Relaxed structures from a DFT study of NH2 adsorbed on chlorinated monoclinic HfO2(-111), with 2.3 terminal Cl and 6.9 bridging Cl per nm²

They can include metastable forms and reference structures, such as a clean host or a free molecule. Learned potentials proposed many of the starting structures, and made any amorphous part.

A slab (Cl24H2Hf36NO60, net moment 1 μB), relaxed in r2SCAN+rVV10 with the first 42 atoms held:
123
Lattice="11.8704 0 0 -4.9449 11.0328 0 0 0 28" pbc="T T F"
Cl 4.511 2.11 5
Cl -1.092 5.788 5.001
Cl 5.171 9.465 5
Cl -0.351 2.509 5.469
Cl 5.913 6.187 5.468
Cl 0.31 9.863 5.469
Cl 7.944 3.608 5.684
Cl 2.34 7.286 5.684
Cl -3.265 10.963 5.684
Cl 7.888 0.628 5.99
Cl 2.283 4.305 5.99
Cl -3.322 7.982 5.99
O 10.39 0.469 7.192
Hf 9.594 2.335 7.177
O 4.785 4.146 7.191
Hf 3.989 6.012 7.177
O -0.821 7.824 7.192
Hf -1.616 9.69 7.177
Hf 3.752 2.41 7.281
Hf -1.853 6.087 7.281
Hf 4.412 9.765 7.281
O 4.139 0.48 7.472
O -1.466 4.158 7.473
O 4.799 7.835 7.473
Hf 6.124 0.074 7.667
Hf 0.519 3.752 7.667
Hf 6.784 7.429 7.666
O 1.78 2.051 7.759
O 8.045 5.729 7.76
O 2.44 9.406 7.759
Hf 0.452 0.42 7.875
Hf 6.717 4.098 7.874
Hf 1.112 7.775 7.874
O 5.896 2.092 8.122
O 0.29 5.77 8.122
O 6.556 9.447 8.122
O -0.585 2.196 8.509
O 5.681 5.873 8.509
O 0.076 9.551 8.509
O 8.383 2.891 8.671
O 2.777 6.569 8.671
O -2.828 10.246 8.671
O 3.764 2.921 9.388
O -1.841 6.597 9.386
O 4.42 10.28 9.38
O 1.024 3.87 9.745
O 7.282 7.54 9.742
O 6.62 0.195 9.754
O 0.228 0.292 9.982
O 6.492 3.966 9.985
O 0.887 7.644 9.993
Hf 5.442 2.029 10.283
Hf -0.156 5.712 10.282
Hf 6.098 9.385 10.272
O -1.41 4.089 10.439
O 4.848 7.764 10.447
O 4.194 0.406 10.45
Hf -0.276 2.317 10.616
Hf 5.99 5.992 10.62
Hf 8.532 3.484 10.658
Hf 2.918 7.158 10.668
Hf 0.378 9.685 10.672
Hf -2.678 10.832 10.665
O 9.674 1.694 10.831
O 4.068 5.366 10.823
O -1.541 9.04 10.849
Hf 8.43 0.06 10.97
Hf 2.83 3.74 10.975
Hf -2.783 7.409 10.967
O 1.757 1.819 11.274
O 8.022 5.496 11.285
O 2.409 9.184 11.285
O 7.246 1.918 11.502
O 1.636 5.577 11.52
O -3.975 9.269 11.481
O 4.482 2.811 11.893
O -1.104 6.512 11.886
O 5.163 10.193 11.873
O -0.125 2.909 12.638
O 6.15 6.587 12.635
O 8.868 3.599 12.745
O 3.232 7.257 12.75
O 0.495 10.233 12.725
O -2.35 10.939 12.758
O 7.993 0.007 13.125
O 2.377 3.663 13.146
O -3.215 7.359 13.122
Hf 1.554 1.679 13.368
Hf 7.809 5.358 13.405
Hf 2.188 9.044 13.406
O 0.205 0.069 13.508
Hf 7.746 2.031 13.538
O 6.476 3.743 13.484
O 0.866 7.393 13.519
Hf -3.475 9.388 13.521
Hf 2.133 5.69 13.573
O 9.727 1.624 13.822
O 4.122 5.275 13.777
O -1.505 8.969 13.921
Hf 4.494 3.338 13.992
Hf -1.106 7.037 13.978
Hf 5.152 10.717 13.974
Hf -1.353 3.445 14.143
O -2.152 5.31 14.143
Hf 4.9 7.11 14.126
O 4.115 8.978 14.119
O 3.404 1.601 14.223
Hf -0.748 10.776 14.362
Cl 6.046 1.482 15.214
Cl 6.645 8.786 15.214
Cl 0.373 5.138 15.273
N -2.865 10.354 15.537
Cl 0.399 2.16 15.606
Cl 6.589 5.833 15.595
Cl 1.175 9.498 15.611
Cl 8.619 3.248 15.825
Cl 3.025 6.866 15.823
H -3.472 11.007 16.027
H -2.739 9.53 16.138
Cl 3.87 3.69 16.297
Cl -1.807 7.349 16.333
Cl 4.569 11.014 16.307
Cl 3.855 0.137 16.901

A slab (Cl24H2Hf36NO60, net moment 1 μB), relaxed in r2SCAN+rVV10 with the first 42 atoms held:
123
Lattice="11.8704 0 0 -4.9449 11.0328 0 0 0 28" pbc="T T F"
Cl 4.511 2.11 5
Cl -1.092 5.788 5.001
Cl 5.171 9.465 5
Cl -0.351 2.509 5.469
Cl 5.913 6.187 5.468
Cl 0.31 9.863 5.469
Cl 7.944 3.608 5.684
Cl 2.34 7.286 5.684
Cl -3.265 10.963 5.684
Cl 7.888 0.628 5.99
Cl 2.283 4.305 5.99
Cl -3.322 7.982 5.99
O 10.39 0.469 7.192
Hf 9.594 2.335 7.177
O 4.785 4.146 7.191
Hf 3.989 6.012 7.177
O -0.821 7.824 7.192
Hf -1.616 9.69 7.177
Hf 3.752 2.41 7.281
Hf -1.853 6.087 7.281
Hf 4.412 9.765 7.281
O 4.139 0.48 7.472
O -1.466 4.158 7.473
O 4.799 7.835 7.473
Hf 6.124 0.074 7.667
Hf 0.519 3.752 7.667
Hf 6.784 7.429 7.666
O 1.78 2.051 7.759
O 8.045 5.729 7.76
O 2.44 9.406 7.759
Hf 0.452 0.42 7.875
Hf 6.717 4.098 7.874
Hf 1.112 7.775 7.874
O 5.896 2.092 8.122
O 0.29 5.77 8.122
O 6.556 9.447 8.122
O -0.585 2.196 8.509
O 5.681 5.873 8.509
O 0.076 9.551 8.509
O 8.383 2.891 8.671
O 2.777 6.569 8.671
O -2.828 10.246 8.671
O 3.761 2.918 9.391
O -1.841 6.602 9.386
O 4.422 10.282 9.373
O 1.027 3.865 9.747
O 7.28 7.543 9.742
O 6.618 0.195 9.75
O 0.231 0.293 9.985
O 6.493 3.97 9.982
O 0.885 7.643 9.991
Hf 5.443 2.032 10.277
Hf -0.161 5.713 10.286
Hf 6.098 9.384 10.271
O -1.406 4.089 10.436
O 4.846 7.762 10.442
O 4.194 0.409 10.457
Hf -0.269 2.314 10.627
Hf 5.988 5.992 10.621
Hf 8.536 3.493 10.652
Hf 2.919 7.152 10.662
Hf 0.379 9.683 10.658
Hf -2.68 10.838 10.677
O 9.676 1.697 10.833
O 4.064 5.362 10.828
O -1.539 9.047 10.858
Hf 8.433 0.064 10.959
Hf 2.821 3.731 10.983
Hf -2.781 7.414 10.97
O 1.76 1.815 11.304
O 8.02 5.507 11.283
O 2.41 9.182 11.274
O 7.25 1.926 11.488
O 1.632 5.575 11.52
O -3.976 9.266 11.489
O 4.495 2.824 11.89
O -1.106 6.518 11.889
O 5.145 10.178 11.863
O -0.114 2.92 12.638
O 6.142 6.584 12.638
O 8.873 3.622 12.733
O 3.233 7.252 12.746
O 0.507 10.236 12.713
O -2.362 10.936 12.775
O 7.993 0.015 13.112
O -3.215 7.373 13.129
O 2.379 3.659 13.156
O 0.168 0.075 13.444
Hf 1.546 1.665 13.423
Hf 7.812 5.371 13.405
Hf 2.194 9.043 13.385
Hf 7.762 2.044 13.516
O 6.485 3.753 13.463
O 0.862 7.41 13.513
Hf -3.504 9.392 13.532
Hf 2.124 5.69 13.567
O 9.729 1.638 13.806
O 4.11 5.273 13.807
Hf 4.516 3.349 13.967
Hf -1.11 7.064 14.004
O -1.537 9 13.974
Hf 5.138 10.727 13.963
Hf -1.35 3.471 14.129
Hf 4.89 7.117 14.127
O 4.096 8.983 14.118
O 3.46 1.611 14.184
O -2.154 5.337 14.152
Hf -0.704 10.787 14.326
Cl 6.1 1.496 15.204
Cl 6.603 8.757 15.187
Cl 0.385 5.16 15.262
Cl 0.293 2.216 15.601
Cl 6.576 5.818 15.597
Cl 1.201 9.495 15.608
Cl 8.621 3.271 15.81
Cl 3.035 6.856 15.841
Cl -3.037 10.634 15.766
Cl 3.869 3.609 16.327
Cl 4.551 11.02 16.296
Cl -1.696 7.359 16.366
N 4.155 0.186 16.568
H 3.894 1.111 16.923
H -0.758 10.531 17.318

A slab (Cl24H2Hf36NO60, net moment 1 μB), relaxed in r2SCAN+rVV10 with the first 42 atoms held:
123
Lattice="11.8704 0 0 -4.9449 11.0328 0 0 0 28" pbc="T T F"
Cl 4.511 2.11 5
Cl -1.092 5.788 5.001
Cl 5.171 9.465 5
Cl -0.351 2.509 5.469
Cl 5.913 6.187 5.468
Cl 0.31 9.863 5.469
Cl 7.944 3.608 5.684
Cl 2.34 7.286 5.684
Cl -3.265 10.963 5.684
Cl 7.888 0.628 5.99
Cl 2.283 4.305 5.99
Cl -3.322 7.982 5.99
O 10.39 0.469 7.192
Hf 9.594 2.335 7.177
O 4.785 4.146 7.191
Hf 3.989 6.012 7.177
O -0.821 7.824 7.192
Hf -1.616 9.69 7.177
Hf 3.752 2.41 7.281
Hf -1.853 6.087 7.281
Hf 4.412 9.765 7.281
O 4.139 0.48 7.472
O -1.466 4.158 7.473
O 4.799 7.835 7.473
Hf 6.124 0.074 7.667
Hf 0.519 3.752 7.667
Hf 6.784 7.429 7.666
O 1.78 2.051 7.759
O 8.045 5.729 7.76
O 2.44 9.406 7.759
Hf 0.452 0.42 7.875
Hf 6.717 4.098 7.874
Hf 1.112 7.775 7.874
O 5.896 2.092 8.122
O 0.29 5.77 8.122
O 6.556 9.447 8.122
O -0.585 2.196 8.509
O 5.681 5.873 8.509
O 0.076 9.551 8.509
O 8.383 2.891 8.671
O 2.777 6.569 8.671
O -2.828 10.246 8.671
O 3.764 2.921 9.388
O -1.841 6.597 9.386
O 4.42 10.28 9.38
O 1.024 3.87 9.745
O 7.282 7.54 9.742
O 6.62 0.195 9.754
O 0.228 0.292 9.982
O 6.492 3.966 9.985
O 0.887 7.645 9.993
Hf 5.443 2.03 10.283
Hf -0.156 5.712 10.282
Hf 6.098 9.385 10.272
O -1.41 4.089 10.439
O 4.848 7.764 10.448
O 4.195 0.406 10.45
Hf -0.276 2.317 10.616
Hf 5.99 5.992 10.62
Hf 8.532 3.484 10.658
Hf 2.918 7.158 10.667
Hf 0.378 9.685 10.672
Hf -2.677 10.833 10.665
O 9.674 1.694 10.831
O 4.068 5.366 10.823
O -1.541 9.041 10.849
Hf 8.43 0.061 10.97
Hf 2.83 3.741 10.975
Hf -2.783 7.41 10.966
O 1.757 1.819 11.274
O 8.022 5.496 11.285
O 2.409 9.184 11.285
O 7.246 1.918 11.502
O 1.636 5.578 11.52
O -3.975 9.269 11.481
O 4.482 2.81 11.893
O -1.104 6.512 11.886
O 5.163 10.193 11.873
O -0.125 2.909 12.639
O 6.151 6.588 12.635
O 8.868 3.599 12.745
O 3.233 7.257 12.749
O 0.495 10.234 12.725
O -2.349 10.94 12.758
O 7.993 0.007 13.125
O 2.377 3.663 13.146
O -3.214 7.359 13.121
Hf 1.554 1.68 13.369
Hf 7.809 5.358 13.404
Hf 2.188 9.045 13.406
O 0.206 0.069 13.509
Hf 7.746 2.031 13.538
O 6.476 3.743 13.483
O 0.866 7.394 13.519
Hf -3.474 9.388 13.521
Hf 2.133 5.69 13.573
O 9.727 1.624 13.822
O 4.123 5.276 13.776
O -1.505 8.97 13.922
Hf 4.495 3.339 13.992
Hf -1.106 7.037 13.978
Hf 5.153 10.717 13.975
Hf -1.354 3.446 14.143
O -2.152 5.31 14.143
Hf 4.9 7.11 14.125
O 4.115 8.978 14.119
O 3.404 1.601 14.223
Hf -0.747 10.776 14.362
Cl 6.046 1.484 15.215
Cl 6.646 8.785 15.213
Cl 0.373 5.138 15.272
N -2.865 10.355 15.537
Cl 0.398 2.161 15.606
Cl 6.589 5.833 15.594
Cl 1.176 9.499 15.61
Cl 8.62 3.248 15.826
Cl 3.025 6.866 15.823
H -3.469 11.01 16.027
H -2.742 9.532 16.139
Cl 3.867 3.691 16.296
Cl -1.805 7.349 16.334
Cl 4.57 11.013 16.307
Cl 3.856 0.135 16.901

A slab (Cl24H2Hf36NO60, net moment 1 μB), relaxed in r2SCAN+rVV10 with the first 42 atoms held:
123
Lattice="11.8704 0 0 -4.9449 11.0328 0 0 0 28" pbc="T T F"
Cl 4.511 2.11 5
Cl -1.092 5.788 5.001
Cl 5.171 9.465 5
Cl -0.351 2.509 5.469
Cl 5.913 6.187 5.468
Cl 0.31 9.863 5.469
Cl 7.944 3.608 5.684
Cl 2.34 7.286 5.684
Cl -3.265 10.963 5.684
Cl 7.888 0.628 5.99
Cl 2.283 4.305 5.99
Cl -3.322 7.982 5.99
O 10.39 0.469 7.192
Hf 9.594 2.335 7.177
O 4.785 4.146 7.191
Hf 3.989 6.012 7.177
O -0.821 7.824 7.192
Hf -1.616 9.69 7.177
Hf 3.752 2.41 7.281
Hf -1.853 6.087 7.281
Hf 4.412 9.765 7.281
O 4.139 0.48 7.472
O -1.466 4.158 7.473
O 4.799 7.835 7.473
Hf 6.124 0.074 7.667
Hf 0.519 3.752 7.667
Hf 6.784 7.429 7.666
O 1.78 2.051 7.759
O 8.045 5.729 7.76
O 2.44 9.406 7.759
Hf 0.452 0.42 7.875
Hf 6.717 4.098 7.874
Hf 1.112 7.775 7.874
O 5.896 2.092 8.122
O 0.29 5.77 8.122
O 6.556 9.447 8.122
O -0.585 2.196 8.509
O 5.681 5.873 8.509
O 0.076 9.551 8.509
O 8.383 2.891 8.671
O 2.777 6.569 8.671
O -2.828 10.246 8.671
O 3.761 2.92 9.371
O -1.853 6.601 9.391
O 4.424 10.273 9.397
O 6.63 0.183 9.744
O 1.007 3.871 9.738
O 7.286 7.55 9.758
O 0.229 0.287 9.984
O 6.495 3.97 9.989
O 0.891 7.64 9.982
Hf 5.457 2.012 10.27
Hf -0.184 5.716 10.278
Hf 6.1 9.396 10.291
O 4.202 0.411 10.451
O -1.417 4.087 10.475
O 4.861 7.758 10.461
Hf -0.281 2.311 10.623
Hf 5.998 5.991 10.627
Hf 0.394 9.66 10.627
Hf 8.52 3.466 10.684
Hf 2.932 7.151 10.657
Hf -2.677 10.84 10.668
O 9.673 1.686 10.826
O 4.069 5.361 10.841
O -1.541 9.055 10.816
Hf 2.799 3.74 10.934
Hf 8.425 0.067 10.998
Hf -2.78 7.435 10.99
O 1.746 1.826 11.284
O 8.024 5.503 11.309
O 2.446 9.149 11.277
O 7.234 1.91 11.496
O 1.628 5.587 11.501
O -3.95 9.288 11.529
O 4.466 2.852 11.844
O -1.096 6.546 11.881
O 5.159 10.196 11.895
O 0.542 10.165 12.619
O -0.14 2.877 12.654
O 6.127 6.545 12.669
O 8.798 3.563 12.772
O 3.263 7.22 12.764
O -2.314 11.011 12.771
O 2.374 3.669 13.104
O 3.003 11.006 13.143
O -3.222 7.375 13.16
Hf 1.527 1.684 13.42
Hf 7.833 5.354 13.413
Hf 2.208 9.025 13.385
O 0.218 0.057 13.517
O 6.463 3.767 13.541
Hf 2.125 5.68 13.533
O 0.892 7.384 13.546
Hf 7.601 2.003 13.622
Hf -3.422 9.409 13.594
O 9.647 1.594 13.815
O -1.444 9.012 13.809
Hf 4.503 3.27 13.855
O 4.086 5.242 13.968
Hf -1.092 7.073 13.988
Hf 5.147 10.717 13.995
Hf -1.404 3.405 14.13
O -2.116 5.304 14.095
O 4.115 8.957 14.137
Hf -0.617 10.897 14.142
Hf 4.906 7.098 14.157
O 3.364 1.697 14.335
Cl 6.659 8.804 15.239
Cl 0.427 5.08 15.25
Cl 5.974 1.551 15.53
Cl 0.256 2.116 15.615
Cl 1.032 9.561 15.581
Cl 6.608 5.851 15.657
Cl -2.585 10.553 15.828
Cl 8.604 3.271 15.854
Cl 3.035 6.903 15.937
N 4.167 3.811 16.256
Cl -1.738 7.309 16.305
Cl 4.457 10.986 16.308
H 3.675 4.702 16.375
H 5.091 3.963 16.662
Cl 3.376 2.706 17.349
